Relaxed structures: amorphous Hf40Ta35Ba25 oxide

A learned potential made each cell by melting and quenching, and DFT then relaxed it at 0 K.

A cell of the glass, with its volume free (Ba9Hf14O67Ta12), relaxed in r2SCAN+rVV10:
102
Lattice="11.425 0 0 0 11.425 0 0 0 11.425" pbc="T T T"
O 2.99 1.051 0.019
Ta 7.275 1.043 0.089
O 9.843 3.821 0.214
O 9.067 0.573 0.301
Hf 7.742 4.246 0.424
Ba 3.669 5.264 0.356
O 0.085 1.048 0.579
O 5.895 9.028 0.757
Ta 1.054 7.915 1.017
O 1.055 9.88 1.125
O 5.986 6.198 1.331
O 10.608 7.777 1.31
Ta 2.499 2.273 1.424
O 7.024 2.504 1.431
O 6.687 11.368 1.52
Ba 3.609 10.324 1.663
O 1.112 6.06 1.873
O 2.802 7.794 1.908
O 8.001 8.107 1.974
O 9.997 10.255 2.006
Ta 0.081 11.303 2.114
O 4.227 1.955 2.293
O 8.049 4.811 2.328
O 2.66 3.915 2.44
O 1.326 1.488 2.626
Ba 10.602 4.552 2.724
Hf 6.627 9.596 2.676
Hf 6.22 1.452 3.053
Hf 7.239 6.493 3.05
Hf 9.82 8.506 3.16
O 5.644 8.011 3.433
Ta 2.068 6.661 3.513
O 5.462 11.049 3.613
O 0.634 8.096 3.656
O 1.387 10.794 3.651
O 10.66 0.74 3.777
O 8.181 9.749 3.864
O 3.711 5.678 3.973
O 9.093 6.792 3.967
Hf 3.707 3.426 4.094
O 7.843 1.253 4.196
O 5.565 2.845 4.414
O 0.547 3.1 4.362
O 2.98 8.027 4.619
Ta 1.052 1.26 4.726
O 2.902 1.598 4.725
O 0.942 5.647 4.716
O 6.262 5.924 4.787
O 10.433 9.562 4.888
Hf 9.094 11.234 4.933
Ta 4.814 7.18 5.127
Ta 1.391 9.477 5.28
Ba 7.576 3.752 5.908
O 2.886 3.906 5.861
Ta 0.649 4.2 6.047
O 5.668 8.563 6.022
Ba 4.885 0.249 6.072
O 2.92 10.098 6.094
O 0.634 11.295 6.07
O 10.275 4.489 6.236
Ba 10.273 7.211 6.365
O 7.581 10.612 6.367
O 0.832 2.296 6.626
O 9.601 0.847 6.672
O 4.062 6.547 6.827
O 0.916 8.486 6.764
O 7.753 6.995 7.227
Hf 3.512 4.732 7.51
Hf 7.02 8.896 7.507
O 5.342 3.956 7.56
O 1.37 5.168 7.55
Hf 0.007 0.897 7.838
O 6.82 1.555 7.955
Hf 8.272 0.168 8.072
O 5.506 10.108 8.185
O 8.741 9.611 8.331
Ba 2.862 8.793 8.489
O 3.937 1.094 8.63
O 7.796 4.456 8.596
O 1.47 0.192 8.901
Ta 8.123 6.267 8.974
O 9.905 6.594 8.979
O 9.908 0.599 9.23
Hf 6.228 3.138 9.154
O 3.101 3.736 9.221
O 0.246 2.469 9.342
O 7.049 7.94 9.502
Ta 5.095 11.357 9.57
Hf 2.306 1.897 9.747
Ba 0.354 5.121 9.969
O 7.137 11.128 10.035
O 8.053 2.556 10.404
O 4.62 7.125 10.414
O 4.038 10.237 10.491
O 5.598 1.61 10.564
O 1.375 7.484 10.689
Hf 10.205 1.981 10.78
O 5.993 4.282 10.778
Ba 9.305 9.396 10.879
O 7.903 6.172 10.965
Ta 6.176 7.424 11.29
O 1.788 3.308 11.423

A cell of the glass, with its volume free (Ba8Hf14O66Ta12), relaxed in r2SCAN+rVV10:
100
Lattice="11.3019 0 0 0 11.3019 0 0 0 11.3019" pbc="T T T"
Hf 0.214 6.687 0.09
Ba 7.056 9.671 0.121
O 9.622 6.088 0.208
O 9.957 0.897 0.341
Ba 1.181 2.44 0.308
Ta 4.191 3.968 0.289
O 2.711 10.392 0.739
O 7.372 1.125 0.759
O 5.241 2.48 0.763
O 5.277 5.376 0.844
O 9.987 3.339 1.102
Ba 0.188 10.129 1.182
O 7.502 6.915 1.261
O 4.964 11.212 1.307
O 0.618 5.124 1.53
O 3.173 3.837 1.796
O 11.057 7.629 1.845
Hf 8.886 1.778 1.931
Hf 7.193 4.972 1.872
O 8.873 9.241 1.873
O 5.087 8.438 1.989
Ta 9.183 7.293 2.067
Ta 3.894 9.772 2.225
Hf 5.885 1.417 2.457
O 7.233 3.039 2.602
O 9.202 5.34 2.739
O 9.844 0.216 2.766
Ta 10.927 4.209 2.842
O 2.407 8.713 2.783
O 0.701 2.531 2.894
Ba 3.726 6.38 2.951
O 7.344 0.3 3.256
O 6.435 5.737 3.613
O 9.649 2.727 3.703
Hf 8.496 10.041 3.735
O 1.057 11.098 3.685
O 8.732 7.764 3.886
O 3.924 10.431 4.032
O 5.049 2.013 4.089
Hf 10.983 1.184 4.164
O 0.664 4.937 4.284
Hf 2.072 9.76 4.635
Ba 2.82 2.943 4.719
O 6.924 9.284 4.74
Hf 6.945 7.238 4.866
O 1.315 7.931 5.046
O 9.787 10.885 5.205
O 4.953 7.345 5.318
O 2.937 5.578 5.375
Ba 6.994 3.15 5.557
O 0.541 2.092 5.699
O 10.452 6.416 5.68
Ta 1.023 6.257 5.765
O 7.848 6.204 6.352
O 2.258 10.638 6.402
Ba 5.276 10.647 6.354
O 9.533 3.727 6.628
O 7.621 0.591 6.721
Ta 4.122 6.354 6.766
O 5.489 5.186 6.937
Ta 9.098 10.86 7.033
Ta 9.444 5.589 7.104
O 4.547 1.854 7.247
O 8.547 9.107 7.186
Hf 11.25 2.873 7.404
O 0.5 4.859 7.356
O 2.045 6.898 7.408
O 4.323 8.32 7.558
O 10.466 0.948 7.69
O 3.035 4.265 7.686
O 11.017 9.766 7.803
O 1.768 1.895 8.05
Hf 1.182 11.1 8.052
O 10.296 6.984 8.204
Ta 3.586 2.668 8.541
O 8.729 5.022 8.837
Hf 1.86 5.467 8.94
O 3.947 6.334 8.933
Ta 9.709 8.586 8.939
O 2.689 10.11 9.102
Ta 3.375 8.232 9.201
O 9 10.701 9.211
O 10.791 2.807 9.491
O 8.415 2.206 9.637
Ba 6.52 6.084 9.61
O 5.155 3.383 9.663
O 8.073 8.119 9.657
Ta 9.963 0.971 9.792
O 0.454 0.237 9.949
O 5.768 0.357 9.904
O 0.201 5.129 10.083
O 3.251 1.522 10.18
O 1.945 7.217 10.212
O 2.742 4.169 10.301
O 4.62 8.916 10.371
Hf 6.614 2.089 10.464
Hf 9.514 4.252 10.505
O 10.789 8.469 10.51
Hf 3.958 11.049 10.607
O 7.558 4.104 11.279

A cell of the glass, with its volume free (Ba9Hf13O65Ta12), relaxed in r2SCAN+rVV10:
99
Lattice="11.3817 0 0 0 11.3817 0 0 0 11.3817" pbc="T T T"
Ta 7.01 1.103 0.007
O 2.969 3.24 0.035
O 3.153 5.82 0.144
O 6.849 6.609 0.12
O 8.832 0.464 0.208
Ba 10.598 6.352 0.168
O 5.624 8.832 0.241
O 0.521 4.124 0.722
Hf 4.715 6.979 0.671
Ta 0.85 10.642 0.78
O 0.951 1.241 0.908
Hf 6.882 4.691 0.942
O 8.618 9.041 0.914
O 0.518 8.612 0.994
O 6.878 2.612 1.241
Hf 2.229 4.551 1.539
Ba 4.267 10.648 1.514
O 8.631 5.062 1.665
O 6.821 0.069 1.759
O 3.484 8.102 1.75
O 5.297 5.429 1.879
O 1.421 6.319 2.145
O 10.682 10.906 2.06
Ta 8.865 10.723 2.208
Ba 10.166 2.977 2.368
O 1.859 10.234 2.44
Ta 1.664 8.15 2.504
O 8.81 0.948 3.226
O 2.394 3.524 3.16
Hf 6.825 1.63 3.323
O 8.764 9.542 3.568
Ba 9.289 6.936 3.733
Ba 1.782 1.153 3.943
O 4.993 2.056 3.869
O 11.071 4.87 3.969
O 0.301 8.059 3.961
O 7.694 3.28 4.168
O 2.722 8.14 4.284
O 3.986 11.045 4.299
O 5.64 8.672 4.376
O 6.795 0.45 4.909
Ba 3.957 4.373 4.903
O 6.59 5.67 5.119
O 10.997 2.416 5.19
Ta 4.05 9.395 5.182
Ta 11.104 4.182 5.659
Ta 1.175 8.141 5.742
Hf 5.063 0.982 5.752
Ta 7.472 4.105 5.85
O 9.225 4.941 5.869
Hf 6.379 7.505 5.854
O 8.2 8.121 5.855
Ba 8.957 10.8 5.88
O 3.188 1.887 6.029
O 5.863 2.958 6.222
O 4.318 7.581 6.247
O 2.298 9.687 6.158
O 0.423 6.256 6.283
O 11.148 9.078 6.399
O 1.588 4.016 6.587
O 4.954 10.325 6.667
O 8.189 2.972 7.372
O 2.014 7.525 7.597
O 6.041 0.96 7.747
O 6.56 4.851 7.708
Ba 9.677 7.291 7.676
O 10.764 4.149 7.848
Hf 2.488 2.386 7.853
O 6.221 7.451 7.942
Ta 1.354 5.597 7.983
Hf 4.102 7.505 8.217
O 3.326 0.538 8.328
O 3.318 5.578 8.251
Hf 6.27 2.873 8.384
O 9.488 9.843 8.441
O 9.677 1.199 8.529
O 4.248 3.047 8.635
Ba 1.396 10.184 8.637
Hf 4.898 10.997 8.782
Ta 9.495 3.245 8.899
O 1.11 1.54 9.028
O 3.981 9.247 9.088
O 1.822 4.009 9.259
Hf 6.833 6.008 9.341
O 0.279 6.339 9.269
O 8.557 4.798 9.562
O 8.221 7.566 9.733
Ta 9.395 11.158 9.686
O 7.591 2.149 9.877
O 4.862 6.553 9.935
Hf 3.794 4.544 10.028
O 7.433 10.423 10.085
O 5.925 4.264 10.348
O 10.405 2.87 10.495
O 5.36 0.571 10.633
O 10.99 10.669 10.565
Hf 1.032 2.561 10.767
Ta 7.387 8.69 10.993
O 2.349 10.553 11.101

A cell of the glass, with its volume free (Ba8Hf14O66Ta12), relaxed in r2SCAN+rVV10:
100
Lattice="11.4328 0 0 0 11.4328 0 0 0 11.4328" pbc="T T T"
O 11.101 0.351 0.026
O 2.476 1.087 0.174
O 10.596 6.622 0.197
O 5.611 7.197 0.208
O 5.143 1.518 0.349
Ta 6.908 2.365 0.348
O 8.351 3.827 0.394
O 4.909 9.995 0.436
O 7.937 0.958 0.57
O 2.964 7.481 0.656
Ta 3.902 0.071 0.991
O 2.25 10.382 1.195
O 1.357 5.628 1.322
Ba 7.642 9.941 1.323
O 10.465 4.334 1.673
Ba 4.348 5.563 1.869
Ba 0.405 2.078 2.008
O 6.689 3.326 2.099
Ta 11.183 6.237 2.124
O 9.037 6.073 2.369
Ta 8.578 4.007 2.452
O 11.263 8.07 2.629
O 4.412 0.031 2.755
O 9.347 2.51 3.122
O 6.192 6.519 3.446
O 8.618 8.534 3.395
Ba 2.363 9.244 3.377
O 7.24 11.237 3.525
O 1.915 0.659 3.656
O 0.404 5.647 3.796
Ta 8.051 6.798 3.92
O 5.057 9.088 3.953
O 8.045 4.676 4.202
O 3.28 6.881 4.196
Ta 5.643 10.899 4.226
Hf 10.492 8.754 4.429
O 11.373 10.544 4.446
Ba 5.727 3.458 5.022
O 2.588 4.387 5.022
O 4.922 1.056 5.074
O 9.649 6.886 5.099
Hf 5.162 7.318 5.078
Ta 1.736 6.165 5.172
O 0.758 7.92 5.229
Ta 1.164 0.408 5.285
O 0.507 2.242 5.272
O 7.2 7.393 5.63
Ba 9.513 2.818 5.668
O 2.551 10.537 5.87
O 5.044 5.553 6.085
O 5.813 10.353 6.125
O 9.447 9.284 6.242
O 0.442 5.033 6.405
O 8.291 0.649 6.54
Hf 1.757 3.362 6.542
O 2.498 1.496 6.745
Hf 4.094 0.279 6.75
O 11.166 0.035 6.909
O 2.481 6.674 6.881
Hf 8.856 7.392 6.938
O 4.863 7.929 7.015
O 7.338 3.124 7.209
O 8.917 5.327 7.284
Ta 9.514 10.863 7.479
O 3.186 4.212 7.833
Hf 4.159 5.952 7.836
Ba 1.665 8.977 7.828
O 5.241 1.421 7.94
Ta 5.907 9.402 7.859
O 0.37 3.048 8.104
Hf 10.854 5.038 8.095
Hf 7.217 1.318 8.18
O 7.448 7.99 8.22
O 4.29 10.329 8.193
O 10.512 7.152 8.25
O 7.237 10.689 8.421
Hf 7.682 4.421 8.702
O 9.302 0.978 8.873
O 9.91 9.666 8.877
O 6.022 5.605 8.959
O 9.616 3.711 9.215
O 1.17 0.41 9.361
O 3.28 7.084 9.529
Hf 11.042 1.742 9.554
O 5.531 8.613 9.613
Ba 3.458 2.442 9.672
O 6.967 2.718 9.836
O 0.414 5.402 9.787
O 8.568 5.882 10.009
Hf 10.146 8.038 10.108
Hf 6.942 7.187 10.154
O 2.827 9.745 10.209
O 0.325 9.08 10.673
Hf 2.052 5.979 10.881
O 8.37 8.392 10.915
Ta 4.033 8.46 10.876
O 11.339 3.018 11.015
O 3.328 4.606 11.047
Ta 1.18 10.799 11.001
Hf 10.115 4.636 11.071

A cell of the glass, with its volume free (Ba9Hf14O67Ta12), relaxed in r2SCAN+rVV10:
102
Lattice="11.5311 0 0 0 11.5311 0 0 0 11.5311" pbc="T T T"
O 10.585 1.758 0.046
O 0.109 4.534 0.406
O 1.706 2.285 0.615
O 6.193 9.686 0.613
Hf 5.044 4.872 0.65
O 3.076 4.997 0.685
Ba 7.63 7.723 1.196
O 3.449 10.376 1.153
O 6.499 3.649 1.335
O 1.368 6.874 1.407
Ba 1.221 11.225 1.389
O 6.872 1.118 1.544
Hf 5.147 11.208 1.45
O 9.646 11.179 1.719
Ba 9.317 4.258 1.789
O 9.981 6.847 2.107
O 5.261 6.214 2.179
O 4.456 1.378 2.623
Ba 3.529 8.402 2.728
Ta 0.066 7.271 2.811
O 0.478 9.059 2.757
Hf 6.254 2.412 2.993
Ba 2.126 3.147 3.009
Ta 9.686 0.504 3.35
O 11.334 1.235 3.382
O 5.307 10.579 3.419
O 4.754 3.952 3.572
O 8.416 1.892 3.663
O 0.882 5.448 3.651
O 7.527 6.569 3.668
Ta 5.894 5.748 3.937
O 2.627 10.877 4.016
O 7.198 4.036 4.172
Ta 4.164 0.244 4.445
O 4.946 7.326 4.61
O 11.256 7.392 4.744
O 9.559 10.711 4.689
O 5.907 1.738 4.883
O 3.272 1.94 5.006
O 2.368 7.526 5.103
Ta 1.191 6.109 5.412
Ba 0.712 9.855 5.458
Hf 4.647 3.268 5.597
Hf 8.013 2.802 5.651
O 9.742 3.862 5.677
O 2.727 4.855 5.795
O 5.326 5.246 5.799
Ba 8.868 6.848 5.82
O 7.004 9.473 5.773
O 4.574 11.189 6.234
O 8.482 0.928 6.416
Hf 4.048 6.787 6.37
Ta 8.46 10.411 6.361
O 11.354 5.771 6.695
O 6.437 3.27 6.787
O 9.575 9.1 6.955
Hf 5.385 9.623 7.145
O 0.75 0.145 7.195
O 3.532 8.743 7.154
O 0.801 3.481 7.422
Ta 10.574 4.138 7.427
O 5.738 7.526 7.394
O 3.898 3.13 7.626
O 2.189 6.541 7.551
O 8.872 3.036 7.869
Hf 2.439 4.538 8.022
O 7.606 10.789 8.092
O 9.441 5.648 8.154
O 0.491 9.143 8.193
O 4.404 5.483 8.42
Hf 8.348 1.178 8.521
Hf 5.664 3.768 8.582
Hf 2.316 8.385 8.823
Ta 0.522 11.037 8.871
O 6.999 5.227 9.019
O 5.237 10.259 8.953
O 10.101 0.259 9.059
Ba 3.752 0.813 9.056
O 6.506 1.962 9.056
Ta 5.654 6.963 9.339
O 2.29 10.331 9.429
O 10.621 3.844 9.495
Ba 10.077 8.065 9.503
O 1.111 1.311 9.673
O 6.957 8.266 9.654
Ta 8.797 4.688 9.759
O 4.051 7.782 9.779
O 1.815 4.269 9.926
O 1.273 7.076 10.147
Hf 6.744 10.27 10.327
O 7.922 0.546 10.51
O 5.135 3.46 10.605
Ta 0.507 2.692 10.823
O 8.252 3.229 10.833
O 11.383 10.339 10.764
O 5.369 0.447 11.045
O 8.668 9.668 10.952
O 9.043 5.938 11.053
O 5.883 6.237 11.132
Hf 9.741 11.332 11.194
Hf 6.602 2.067 11.253
Ta 1.502 5.69 11.428

A cell of the glass, with its volume free (Ba9Hf14O67Ta12), relaxed in r2SCAN+rVV10:
102
Lattice="11.6021 0 0 0 11.6021 0 0 0 11.6021" pbc="T T T"
O 7.783 3.051 0.043
O 8.726 5.737 0.522
O 1.371 1.299 0.606
O 4.828 2.03 0.605
Ba 2.356 3.704 0.573
O 1.569 10.25 0.643
O 5.876 4.674 0.84
Ba 4.714 7.015 0.816
Hf 11.253 9.555 1.131
O 9.247 8.858 1.239
O 6.488 0.194 1.308
Ta 7.674 4.38 1.393
O 3.968 11.194 1.812
O 2.728 5.876 2.07
Hf 1.945 0.196 2.153
O 9.228 3.739 2.434
Hf 5.291 1.446 2.521
O 3.244 1.837 2.664
Ba 10.115 6.421 2.697
O 0.147 8.286 2.693
O 6.744 2.841 2.816
O 5.304 8.804 2.785
O 0.057 10.876 2.798
O 7.186 5.823 2.887
Ba 7.824 10.119 2.976
O 9.189 0.795 3.413
O 2.345 9.991 3.428
O 0.405 5.007 3.526
Ta 4.333 10.112 3.557
O 0.955 1.494 3.68
Ta 2.086 5.691 3.796
O 5.657 11.441 3.828
Hf 8.456 2.661 3.889
Ta 0.636 9.262 4.211
O 3.118 4.211 4.317
Hf 10.917 0.62 4.404
O 2.148 7.567 4.407
Hf 2.639 2.281 4.59
O 8.491 7.588 4.625
Ta 7.399 6.129 4.722
O 4.812 2.232 4.77
O 8.414 4.52 4.861
O 3.082 0.275 4.996
O 10.797 10.316 5.027
O 9.94 2.326 5.292
O 11.381 7.806 5.33
O 5.763 6.68 5.513
O 4.483 9.47 5.467
O 7.438 1.648 5.839
Ba 10.721 4.816 6.036
O 1.526 5.609 5.958
O 1.636 9.492 6.067
O 1.676 2.555 6.332
Ta 5.619 2.11 6.375
Ta 1.457 7.436 6.384
O 6.248 3.965 6.533
Hf 3.157 10.715 6.535
O 11.09 0.825 6.723
Hf 5.048 7.992 6.838
Ta 9.109 1.279 6.93
O 8.146 6.076 7.053
O 3.186 7.354 7.137
O 4.821 0.496 7.219
Ba 9.437 8.67 7.198
O 8.691 11.217 7.484
O 4.352 2.867 7.699
O 2.239 0.356 7.837
Ta 6.698 5.229 7.848
O 6.625 8.78 7.752
Ta 0.691 1.911 7.872
O 0.448 7.253 7.985
O 11.459 3.536 8.058
O 5.342 6.422 8.258
O 3.927 9.527 8.253
O 8.825 2.298 8.387
Ba 2.812 4.943 8.364
Ta 3.714 1.353 8.773
O 2.213 2.427 9.232
O 11.406 1.127 9.442
O 7.023 4.316 9.413
O 1.231 9.929 9.573
O 9.983 6.678 9.693
Hf 6.604 9.1 9.717
O 8.6 9.203 9.838
O 5.288 1.551 9.86
Ta 3.008 9.397 9.904
Hf 0.424 6.998 10.014
Ba 9.892 4.104 10.101
O 2.522 7.615 10.208
O 6.525 10.98 10.231
O 3.232 11.574 10.287
Ba 8.747 0.442 10.408
O 4.142 4.372 10.431
O 0.788 5.186 10.449
Hf 0.898 0.031 10.72
Hf 5.722 3.382 10.853
O 6.932 7.592 10.98
O 4.634 9.44 11.012
Hf 8.971 7.677 11.148
O 10.76 11.063 11.513
Hf 5.102 11.598 11.475
O 11.227 7.905 11.586
